Relaxed surfaces of AlZn2 (I4/mmm)

Miller indices refer to the conventional cell with roughly a = 2.8 Å, c = 34.9 Å. A slab's termination, or an adsorbate's site, needn't be the most stable one. Unless it was free, the lattice is the bulk crystal's, which may come from another functional.

A (105) slab (9 Al and 18 Zn atoms), relaxed in RPBE with the first 11 atoms held:
27
Lattice="2.8436 0 0 -1.4218 19.363 0 0 0 21.5967" pbc="T T F"
Al 1.422 9.869 9.337
Al 1.422 18.319 9.615
Al 0 7.406 9.893
Zn 0 15.902 10.189
Zn 1.422 5.022 10.481
Zn 1.422 13.549 10.789
Zn 0 2.682 11.086
Zn 0 11.21 11.394
Zn 1.422 0.329 11.686
Al 1.422 8.825 11.982
Al 1.422 17.275 12.26
Al 1.422 18.976 6.949
Al 0.003 8.363 7.334
Zn 0.001 16.683 7.563
Zn 1.42 5.934 7.833
Zn 1.423 14.421 8.073
Zn -0.002 3.669 8.381
Zn 0 12.152 8.566
Zn 1.421 1.341 8.691
Al -0.004 6.248 12.729
Zn 0.003 14.93 12.927
Zn 1.419 3.957 13.363
Zn 1.426 12.654 13.501
Zn -0.001 1.65 13.803
Zn 0.003 10.374 14.048
Zn -0.001 18.689 14.249
Al 1.42 7.957 14.551

A (105) slab (9 Al and 18 Zn atoms), relaxed in RPBE with the first 15 atoms held:
27
Lattice="2.8436 0 0 -1.4218 19.363 0 0 0 21.5967" pbc="T T F"
Al 1.422 18.976 5.699
Al 0.003 8.363 6.084
Zn 0.001 16.683 6.313
Zn 1.42 5.934 6.583
Zn 1.423 14.421 6.823
Zn -0.002 3.669 7.131
Zn 0 12.152 7.316
Zn 1.421 1.341 7.441
Al 1.422 9.869 8.087
Al 1.422 18.319 8.365
Al 0 7.406 8.643
Zn 0 15.902 8.939
Zn 1.422 5.022 9.231
Zn 1.422 13.549 9.539
Zn 0 2.682 9.836
Zn 0.001 11.305 10.089
Zn 1.421 0.4 10.216
Al 1.423 8.878 10.663
Al 1.424 17.311 11.137
Al -0.005 6.318 11.457
Zn 0.004 14.954 11.674
Zn 1.419 4.041 12.08
Zn 1.427 12.694 12.258
Zn -0.001 1.748 12.483
Zn 0.004 10.422 12.736
Zn 0 18.874 12.882
Al 1.418 8.039 13.249

A (105) slab (9 Al and 18 Zn atoms), relaxed in RPBE with the first 15 atoms held:
27
Lattice="2.8436 0 0 -1.4218 19.363 0 0 0 21.5967" pbc="T T F"
Al 1.42 7.957 5.796
Zn -0.001 18.689 6.098
Zn 0.003 10.374 6.298
Zn -0.001 1.65 6.544
Zn 1.426 12.654 6.846
Zn 1.419 3.957 6.984
Zn 0.003 14.93 7.42
Al -0.004 6.248 7.618
Al 1.422 17.275 8.087
Al 1.422 8.825 8.365
Zn 1.422 0.329 8.661
Zn 0 11.21 8.952
Zn 0 2.682 9.261
Zn 1.422 13.549 9.557
Zn 1.422 5.022 9.866
Zn 0.001 15.822 10.101
Al 0.002 7.38 10.318
Al 1.424 18.232 10.674
Al 1.422 9.94 11.168
Zn 1.419 1.294 11.56
Zn 0 12.199 11.813
Zn -0.003 3.622 11.945
Zn 1.422 14.436 12.286
Zn 1.42 5.877 12.481
Zn -0.002 16.68 12.737
Al 0.003 8.237 12.936
Al 1.42 18.967 13.328

A (105) slab with Cl added as an adsorbate (18 Al, 1 Cl and 36 Zn atoms), relaxed in RPBE with the first 30 atoms held:
55
Lattice="5.6871 0 0 -1.4218 19.363 0 0 0 21.5967" pbc="T T F"
Al 1.42 7.957 5.796
Al 4.263 7.957 5.796
Zn -0.001 18.689 6.098
Zn 2.843 18.689 6.098
Zn 0.003 10.374 6.298
Zn 2.847 10.374 6.298
Zn -0.001 1.65 6.544
Zn 2.842 1.65 6.544
Zn 1.426 12.654 6.846
Zn 4.269 12.654 6.846
Zn 1.419 3.957 6.984
Zn 4.262 3.957 6.984
Zn 0.003 14.93 7.42
Zn 2.846 14.93 7.42
Al -0.004 6.248 7.618
Al 2.839 6.248 7.618
Al 1.422 17.275 8.087
Al 4.265 17.275 8.087
Al 1.422 8.825 8.365
Al 4.265 8.825 8.365
Zn 1.422 0.329 8.661
Zn 4.265 0.329 8.661
Zn 0 11.21 8.952
Zn 2.844 11.21 8.952
Zn 0 2.682 9.261
Zn 2.844 2.682 9.261
Zn 1.422 13.549 9.557
Zn 4.265 13.549 9.557
Zn 1.422 5.022 9.866
Zn 4.265 5.022 9.866
Zn -0.003 15.828 10.062
Zn 2.842 15.828 10.062
Al 2.844 7.344 10.235
Al 0 7.373 10.313
Al 1.421 18.232 10.637
Al 4.263 18.232 10.637
Al 1.411 9.847 11.17
Al 4.27 9.847 11.172
Zn 1.417 1.314 11.476
Zn 4.253 1.316 11.477
Zn 0.001 12.159 11.731
Zn 2.845 12.157 11.727
Zn -0.009 3.637 11.944
Zn 2.835 3.664 11.935
Zn 1.424 14.417 12.233
Zn 4.267 14.418 12.236
Zn 1.378 5.891 12.497
Zn 4.294 5.891 12.497
Zn 0 16.68 12.666
Zn 2.845 16.68 12.667
Al 2.839 8.135 12.818
Al -0.006 8.206 13.148
Al 1.418 18.999 13.26
Al 4.261 19.001 13.26
Cl 0.001 8.845 15.23

A (105) slab with Cl added as an adsorbate (18 Al, 1 Cl and 36 Zn atoms), relaxed in RPBE with the first 30 atoms held:
55
Lattice="5.6871 0 0 -1.4218 19.363 0 0 0 21.5967" pbc="T T F"
Al 1.422 18.976 5.699
Al 4.266 18.976 5.699
Al 0.003 8.363 6.084
Al 2.847 8.363 6.084
Zn 0.001 16.683 6.313
Zn 2.844 16.683 6.313
Zn 1.42 5.934 6.583
Zn 4.264 5.934 6.583
Zn 1.423 14.421 6.823
Zn 4.266 14.421 6.823
Zn -0.002 3.669 7.131
Zn 2.841 3.669 7.131
Zn 0 12.152 7.316
Zn 2.844 12.152 7.316
Zn 1.421 1.341 7.441
Zn 4.264 1.341 7.441
Al 1.422 9.869 8.087
Al 4.265 9.869 8.087
Al 1.422 18.319 8.365
Al 4.265 18.319 8.365
Al 0 7.406 8.643
Al 2.844 7.406 8.643
Zn 0 15.902 8.939
Zn 2.844 15.902 8.939
Zn 1.422 5.022 9.231
Zn 4.265 5.022 9.231
Zn 1.422 13.549 9.539
Zn 4.265 13.549 9.539
Zn 0 2.682 9.836
Zn 2.844 2.682 9.836
Zn 0.014 11.304 10.069
Zn 2.832 11.303 10.07
Zn 1.423 0.397 10.196
Zn 4.267 0.397 10.196
Al 4.271 8.92 10.585
Al 1.428 8.885 10.658
Al 1.427 17.32 11.124
Al 4.269 17.316 11.126
Al 0.014 6.445 11.453
Al 2.835 6.444 11.453
Zn -0.002 14.949 11.646
Zn 2.848 14.95 11.647
Zn 1.425 4.108 11.983
Zn 4.267 4.104 11.963
Zn 1.423 12.687 12.242
Zn 4.265 12.662 12.231
Zn 0.005 1.806 12.445
Zn 2.847 1.803 12.446
Zn 0.032 10.413 12.73
Zn 2.812 10.414 12.731
Zn 0.005 18.918 12.855
Zn 2.85 18.919 12.857
Al 4.266 8.146 13.146
Al 1.423 8.078 13.462
Cl 1.422 7.458 15.55

A (105) slab with Cl added as an adsorbate (18 Al, 1 Cl and 36 Zn atoms), relaxed in RPBE with the first 30 atoms held:
55
Lattice="5.6871 0 0 -1.4218 19.363 0 0 0 21.5967" pbc="T T F"
Al 1.422 18.976 5.699
Al 4.266 18.976 5.699
Al 0.003 8.363 6.084
Al 2.847 8.363 6.084
Zn 0.001 16.683 6.313
Zn 2.844 16.683 6.313
Zn 1.42 5.934 6.583
Zn 4.264 5.934 6.583
Zn 1.423 14.421 6.823
Zn 4.266 14.421 6.823
Zn -0.002 3.669 7.131
Zn 2.841 3.669 7.131
Zn 0 12.152 7.316
Zn 2.844 12.152 7.316
Zn 1.421 1.341 7.441
Zn 4.264 1.341 7.441
Al 1.422 9.869 8.087
Al 4.265 9.869 8.087
Al 1.422 18.319 8.365
Al 4.265 18.319 8.365
Al 0 7.406 8.643
Al 2.844 7.406 8.643
Zn 0 15.902 8.939
Zn 2.844 15.902 8.939
Zn 1.422 5.022 9.231
Zn 4.265 5.022 9.231
Zn 1.422 13.549 9.539
Zn 4.265 13.549 9.539
Zn 0 2.682 9.836
Zn 2.844 2.682 9.836
Zn 0 11.291 10.093
Zn 2.845 11.312 10.057
Zn 1.424 0.396 10.2
Zn 4.265 0.396 10.199
Al 1.434 8.909 10.629
Al 4.261 8.908 10.628
Al 1.426 17.323 11.117
Al 4.269 17.321 11.122
Al 2.846 6.396 11.444
Al 0.004 6.455 11.43
Zn 0.001 14.96 11.647
Zn 2.846 14.957 11.639
Zn 1.417 4.097 11.978
Zn 4.274 4.093 11.979
Zn 1.415 12.691 12.234
Zn 4.278 12.69 12.234
Zn 0.001 1.797 12.443
Zn 2.85 1.792 12.436
Zn 0.005 10.389 12.698
Zn 2.848 10.455 12.737
Zn 0.004 18.913 12.858
Zn 2.849 18.909 12.86
Al 1.467 8.106 13.292
Al 4.239 8.105 13.292
Cl 0.015 7.518 15.175

A (105) slab with OH added as an adsorbate (18 Al, 1 H, 1 O and 36 Zn atoms), relaxed in RPBE with the first 30 atoms held:
56
Lattice="5.6871 0 0 -1.4218 19.363 0 0 0 21.5967" pbc="T T F"
Al 1.422 18.976 5.699
Al 4.266 18.976 5.699
Al 0.003 8.363 6.084
Al 2.847 8.363 6.084
Zn 0.001 16.683 6.313
Zn 2.844 16.683 6.313
Zn 1.42 5.934 6.583
Zn 4.264 5.934 6.583
Zn 1.423 14.421 6.823
Zn 4.266 14.421 6.823
Zn -0.002 3.669 7.131
Zn 2.841 3.669 7.131
Zn 0 12.152 7.316
Zn 2.844 12.152 7.316
Zn 1.421 1.341 7.441
Zn 4.264 1.341 7.441
Al 1.422 9.869 8.087
Al 4.265 9.869 8.087
Al 1.422 18.319 8.365
Al 4.265 18.319 8.365
Al 0 7.406 8.643
Al 2.844 7.406 8.643
Zn 0 15.902 8.939
Zn 2.844 15.902 8.939
Zn 1.422 5.022 9.231
Zn 4.265 5.022 9.231
Zn 1.422 13.549 9.539
Zn 4.265 13.549 9.539
Zn 0 2.682 9.836
Zn 2.844 2.682 9.836
Zn 0.013 11.307 10.069
Zn 2.831 11.308 10.066
Zn 1.423 0.396 10.199
Zn 4.266 0.397 10.199
Al 4.269 8.927 10.584
Al 1.427 8.885 10.673
Al 1.426 17.323 11.125
Al 4.268 17.319 11.125
Al 2.828 6.435 11.446
Al 0.012 6.445 11.454
Zn -0.006 14.954 11.645
Zn 2.847 14.954 11.644
Zn 1.421 4.103 11.979
Zn 4.266 4.1 11.961
Zn 1.417 12.697 12.242
Zn 4.263 12.665 12.23
Zn 0.003 1.805 12.444
Zn 2.845 1.802 12.443
Zn 0.031 10.412 12.726
Zn 2.8 10.423 12.723
Zn 0.003 18.918 12.859
Zn 2.849 18.918 12.861
Al 4.25 8.149 13.133
Al 1.412 8.077 13.505
O 1.219 7.595 15.174
H 1.987 7.404 15.729

A (105) slab with OH added as an adsorbate (18 Al, 1 H, 1 O and 36 Zn atoms), relaxed in RPBE with the first 30 atoms held:
56
Lattice="5.6871 0 0 -1.4218 19.363 0 0 0 21.5967" pbc="T T F"
Al 1.42 7.957 5.796
Al 4.263 7.957 5.796
Zn -0.001 18.689 6.098
Zn 2.843 18.689 6.098
Zn 0.003 10.374 6.298
Zn 2.847 10.374 6.298
Zn -0.001 1.65 6.544
Zn 2.842 1.65 6.544
Zn 1.426 12.654 6.846
Zn 4.269 12.654 6.846
Zn 1.419 3.957 6.984
Zn 4.262 3.957 6.984
Zn 0.003 14.93 7.42
Zn 2.846 14.93 7.42
Al -0.004 6.248 7.618
Al 2.839 6.248 7.618
Al 1.422 17.275 8.087
Al 4.265 17.275 8.087
Al 1.422 8.825 8.365
Al 4.265 8.825 8.365
Zn 1.422 0.329 8.661
Zn 4.265 0.329 8.661
Zn 0 11.21 8.952
Zn 2.844 11.21 8.952
Zn 0 2.682 9.261
Zn 2.844 2.682 9.261
Zn 1.422 13.549 9.557
Zn 4.265 13.549 9.557
Zn 1.422 5.022 9.866
Zn 4.265 5.022 9.866
Zn 0 15.835 10.092
Zn 2.844 15.836 10.082
Al 0 7.363 10.262
Al 2.843 7.366 10.263
Al 1.408 18.247 10.655
Al 4.279 18.246 10.659
Al 1.415 9.903 11.139
Al 4.26 9.901 11.144
Zn 4.25 1.281 11.322
Zn 1.41 1.308 11.578
Zn -0.001 12.162 11.767
Zn 2.839 12.157 11.767
Zn -0.015 3.612 11.919
Zn 2.837 3.613 11.929
Zn 1.43 14.393 12.241
Zn 4.255 14.394 12.234
Zn 1.412 5.844 12.503
Zn 4.254 5.838 12.496
Zn 2.84 16.665 12.646
Zn 0.001 16.59 12.769
Al -0.013 8.165 12.874
Al 2.833 8.169 12.871
Al -1.349 18.918 13.295
Al 1.33 18.924 13.282
O 4.252 0.088 14.388
H 4.253 0.988 14.765

A (105) slab (18 Al and 36 Zn atoms), relaxed in RPBE with the first 30 atoms held:
54
Lattice="5.6871 0 0 -1.4218 19.363 0 0 0 21.5967" pbc="T T F"
Al 1.42 7.957 5.796
Al 4.263 7.957 5.796
Zn -0.001 18.689 6.098
Zn 2.843 18.689 6.098
Zn 0.003 10.374 6.298
Zn 2.847 10.374 6.298
Zn -0.001 1.65 6.544
Zn 2.842 1.65 6.544
Zn 1.426 12.654 6.846
Zn 4.269 12.654 6.846
Zn 1.419 3.957 6.984
Zn 4.262 3.957 6.984
Zn 0.003 14.93 7.42
Zn 2.846 14.93 7.42
Al -0.004 6.248 7.618
Al 2.839 6.248 7.618
Al 1.422 17.275 8.087
Al 4.265 17.275 8.087
Al 1.422 8.825 8.365
Al 4.265 8.825 8.365
Zn 1.422 0.329 8.661
Zn 4.265 0.329 8.661
Zn 0 11.21 8.952
Zn 2.844 11.21 8.952
Zn 0 2.682 9.261
Zn 2.844 2.682 9.261
Zn 1.422 13.549 9.557
Zn 4.265 13.549 9.557
Zn 1.422 5.022 9.866
Zn 4.265 5.022 9.866
Zn -0.002 15.829 10.065
Zn 2.841 15.829 10.063
Al 0 7.363 10.259
Al 2.845 7.364 10.26
Al 1.418 18.234 10.642
Al 4.266 18.233 10.642
Al 1.418 9.924 11.147
Al 4.261 9.924 11.148
Zn 1.413 1.305 11.478
Zn 4.256 1.298 11.465
Zn -0.002 12.19 11.77
Zn 2.842 12.192 11.768
Zn -0.009 3.631 11.921
Zn 2.835 3.631 11.922
Zn 1.422 14.439 12.241
Zn 4.265 14.438 12.241
Zn 1.414 5.857 12.499
Zn 4.258 5.856 12.5
Zn 0 16.692 12.676
Zn 2.843 16.697 12.664
Al -0.006 8.182 12.866
Al 2.837 8.181 12.866
Al 1.418 19.009 13.268
Al 4.261 19.008 13.269
